Relaxed structures from a DFT study of these cases:
- isopropoxodimethylaluminium adsorbed on a full inhibitor layer of butanethiol (bound by BuSH → C4H9S* + ½ H2; 5.7 per nm²) on bare Ru(0001)
- the reaction [C4H9S]* + AlMe2(OiPr) → Me* + [C4H9S]AlMe(OiPr) (AlMe2(OiPr) = isopropoxodimethylaluminium) at a full inhibitor layer of butanethiol (bound by BuSH → C4H9S* + ½ H2; 5.7 per nm²) on bare Ru(0001)
- the reaction AlMe2(OiPr) → AlMe(OiPr)* + Me* (AlMe2(OiPr) = isopropoxodimethylaluminium) at a full inhibitor layer of butanethiol (bound by BuSH → C4H9S* + ½ H2; 5.7 per nm²) on bare Ru(0001)
- isopropoxodimethylaluminium adsorbed on a full inhibitor layer of butanethiol (bound by BuSH → C4H9S* + ½ H2; 5.7 per nm²), less one molecule per cell, on bare Ru(0001)
- the reaction [C4H9S]* + AlMe2(OiPr) → Me* + [C4H9S]AlMe(OiPr)* (AlMe2(OiPr) = isopropoxodimethylaluminium) at a full inhibitor layer of butanethiol (bound by BuSH → C4H9S* + ½ H2; 5.7 per nm²), less one molecule per cell, on bare Ru(0001)
- the reaction AlMe2(OiPr) → AlMe(OiPr)* + Me* (AlMe2(OiPr) = isopropoxodimethylaluminium) at a full inhibitor layer of butanethiol (bound by BuSH → C4H9S* + ½ H2; 5.7 per nm²), less one molecule per cell, on bare Ru(0001)

They can include metastable forms and reference structures, such as a clean host or a free molecule. Learned potentials proposed many of the starting structures, and made any amorphous part.

A slab (AlC37H85ORu100S8), relaxed in r2SCAN+rVV10 with the first 50 atoms held:
232
Lattice="13.485 0 0 -6.7425 11.6784 0 0 0 30" pbc="T T F"
Ru 0 1.557 6
Ru 2.697 1.557 6
Ru 5.394 1.557 6
Ru 8.091 1.557 6
Ru 10.788 1.557 6
Ru -1.349 3.893 6
Ru 1.348 3.893 6
Ru 4.045 3.893 6
Ru 6.742 3.893 6
Ru 9.439 3.893 6
Ru -2.697 6.229 6
Ru 0 6.229 6
Ru 2.697 6.229 6
Ru 5.394 6.229 6
Ru 8.091 6.229 6
Ru -4.046 8.564 6
Ru -1.349 8.564 6
Ru 1.348 8.564 6
Ru 4.045 8.564 6
Ru 6.742 8.564 6
Ru -5.394 10.9 6
Ru -2.697 10.9 6
Ru 0 10.9 6
Ru 2.697 10.9 6
Ru 5.394 10.9 6
Ru 1.348 0.779 8.126
Ru 4.045 0.779 8.126
Ru 6.742 0.779 8.126
Ru 9.439 0.779 8.126
Ru 12.136 0.779 8.126
Ru 0 3.114 8.126
Ru 2.697 3.114 8.126
Ru 5.394 3.114 8.126
Ru 8.091 3.114 8.126
Ru 10.788 3.114 8.126
Ru -1.349 5.45 8.126
Ru 1.348 5.45 8.126
Ru 4.045 5.45 8.126
Ru 6.742 5.45 8.126
Ru 9.439 5.45 8.126
Ru -2.697 7.786 8.126
Ru 0 7.786 8.126
Ru 2.697 7.786 8.126
Ru 5.394 7.786 8.126
Ru 8.091 7.786 8.126
Ru -4.046 10.121 8.126
Ru -1.349 10.121 8.126
Ru 1.348 10.121 8.126
Ru 4.045 10.121 8.126
Ru 6.742 10.121 8.126
Ru 5.398 1.554 10.235
Ru 8.094 1.553 10.211
Ru 10.798 1.561 10.237
Ru 6.735 3.902 10.248
Ru -2.701 6.235 10.237
Ru -0.001 6.22 10.225
Ru 5.396 6.237 10.236
Ru 8.078 6.234 10.246
Ru -4.044 8.568 10.234
Ru -1.342 8.554 10.233
Ru 1.348 8.556 10.243
Ru 4.048 8.566 10.227
Ru -2.7 10.901 10.242
Ru 0.009 10.905 10.236
Ru 2.706 10.901 10.244
Ru 0.008 1.554 10.289
Ru 2.68 1.566 10.256
Ru -1.352 3.879 10.263
Ru 1.343 3.875 10.259
Ru 4.039 3.893 10.262
Ru 9.45 3.887 10.252
Ru 2.692 6.224 10.256
Ru 6.739 8.574 10.255
Ru -5.401 10.905 10.266
Ru 5.407 10.909 10.272
Ru 4.073 0.777 12.281
Ru 6.78 0.782 12.287
Ru 9.419 0.781 12.28
Ru 5.406 3.105 12.305
Ru 8.084 3.15 12.289
Ru 10.779 3.118 12.322
Ru 2.683 3.157 12.338
Ru 4.044 5.427 12.318
Ru 6.762 5.447 12.322
Ru 9.451 5.445 12.29
Ru -1.349 5.462 12.295
Ru 1.346 5.476 12.28
Ru -2.67 7.76 12.3
Ru 0.008 7.815 12.303
Ru 2.676 7.751 12.31
Ru 5.404 7.769 12.311
Ru 8.1 7.792 12.305
Ru -4.035 10.114 12.302
Ru -1.335 10.105 12.29
Ru 1.356 10.12 12.304
Ru 4.048 10.097 12.313
Ru 1.428 0.763 12.4
Ru 12.105 0.754 12.411
Ru 6.747 10.119 12.37
Ru -0.031 3.191 12.452
S 5.459 1.418 14.036
S -3.983 8.468 14.035
S 4.005 8.483 14.02
S 10.629 1.35 14.123
S 7.954 4.595 14.133
S 0.029 9.343 14.081
S 3.506 4.28 14.29
S -0.542 4.629 14.273
H 2.888 0.128 14.372
Al 0.09 1.512 14.362
C 6.746 9.958 14.507
C 2.032 0.755 14.634
H 6.563 8.924 14.786
H -5.771 10.244 14.903
H 5.963 10.584 14.943
H 2.439 1.686 15.04
H 10.691 4.658 15.186
H 2.731 11.316 15.334
H 1.545 0.189 15.436
H 1.472 5.058 15.394
H 2.806 6.204 15.526
H 0.648 7.514 15.515
C 10.238 0.353 15.646
C -1.826 4.379 15.605
H 6.039 4.463 15.564
C 2.538 5.149 15.603
H 5.892 7.147 15.553
H -1.357 11.321 15.59
C 5.674 0.69 15.718
H 7.036 3.002 15.659
C 7.06 4.092 15.68
H -1.019 8.053 15.746
C 0.016 8.393 15.667
H -1.819 3.318 15.847
C -4.159 8.007 15.822
H 6.751 0.725 15.914
H -3.627 7.057 15.922
C 4.179 8.412 15.869
H 4.419 11.506 15.893
O -0.324 1.642 16.048
H 8.258 7.824 15.956
H 4.497 9.417 16.148
H 3.171 8.25 16.256
C 5.181 7.372 16.358
H 8.979 1.889 16.476
H 3.806 1.228 16.617
H -1.418 6.269 16.565
H 4.672 6.43 16.573
H -2.599 9.261 16.637
H -4.191 10 16.63
C 9.797 1.231 16.796
C 4.873 1.377 16.802
H 5.044 2.457 16.77
C -1.434 5.205 16.817
H 7.939 5.69 16.813
C -3.663 9.055 16.803
H 1.511 9.444 16.791
C 7.752 4.615 16.918
C 0.441 9.219 16.863
H -0.072 10.184 16.852
H 6.97 10.856 16.936
H 2.489 3.548 17.045
H 8.733 4.141 17.007
C 2.887 4.568 16.965
H 1.424 1.359 17.114
H 10.632 1.879 17.083
H 3.974 4.471 17.065
H -0.406 4.949 17.088
C 0.331 1.317 17.257
H 6.481 8.768 17.32
C 5.929 7.864 17.594
H 1.685 11.553 17.746
C 6.714 11.584 17.705
H 10.187 5.496 17.853
H 6.676 7.116 17.874
H 5.638 11.513 17.897
C 9.352 0.401 17.998
H 0.279 3.328 18.039
C -2.35 4.979 18.02
H 1.265 5.487 18.039
H 2.714 6.457 17.971
H 10.884 3.915 18.091
H 5.972 4.86 18.101
C 2.355 5.43 18.105
C 5.231 0.83 18.179
C 6.945 4.363 18.189
H 0.561 7.5 18.153
H -0.95 8.372 18.249
C 0.135 8.507 18.175
C -3.9 8.588 18.24
H 3.354 11.298 18.197
H -1.663 11.424 18.178
C -0.026 2.325 18.334
H 6.729 3.293 18.275
H 6.3 0.987 18.369
H -3.375 7.64 18.402
H 8.52 8.367 18.36
H -1.104 2.328 18.513
H 4.288 8.913 18.564
H -6.245 11.322 18.627
C 5.042 8.157 18.798
H 3.337 1.337 19.1
H 8.423 2.037 19.069
H 4.518 7.258 19.133
H -3.95 10.566 19.13
C 9.149 1.241 19.25
C 4.407 1.467 19.288
H 0.476 2.076 19.273
H 4.598 2.541 19.345
C -1.741 5.442 19.337
H -1.493 6.505 19.311
C -3.476 9.596 19.298
H -2.396 9.753 19.293
C 7.661 4.848 19.444
H 7.881 5.917 19.384
C 0.65 9.256 19.396
H 1.738 9.351 19.367
H 0.233 10.266 19.444
C 2.752 4.92 19.482
H 10.084 1.714 19.562
H 2.371 3.91 19.649
H 8.612 4.328 19.578
H -0.82 4.895 19.555
H 3.84 4.883 19.588
H 5.631 8.532 19.638
H 8.782 0.64 20.085
H -2.429 5.282 20.17
H 4.632 1.03 20.263
H 7.057 4.68 20.339
H 2.362 5.563 20.274
H 0.383 8.74 20.321
H -3.753 9.256 20.299
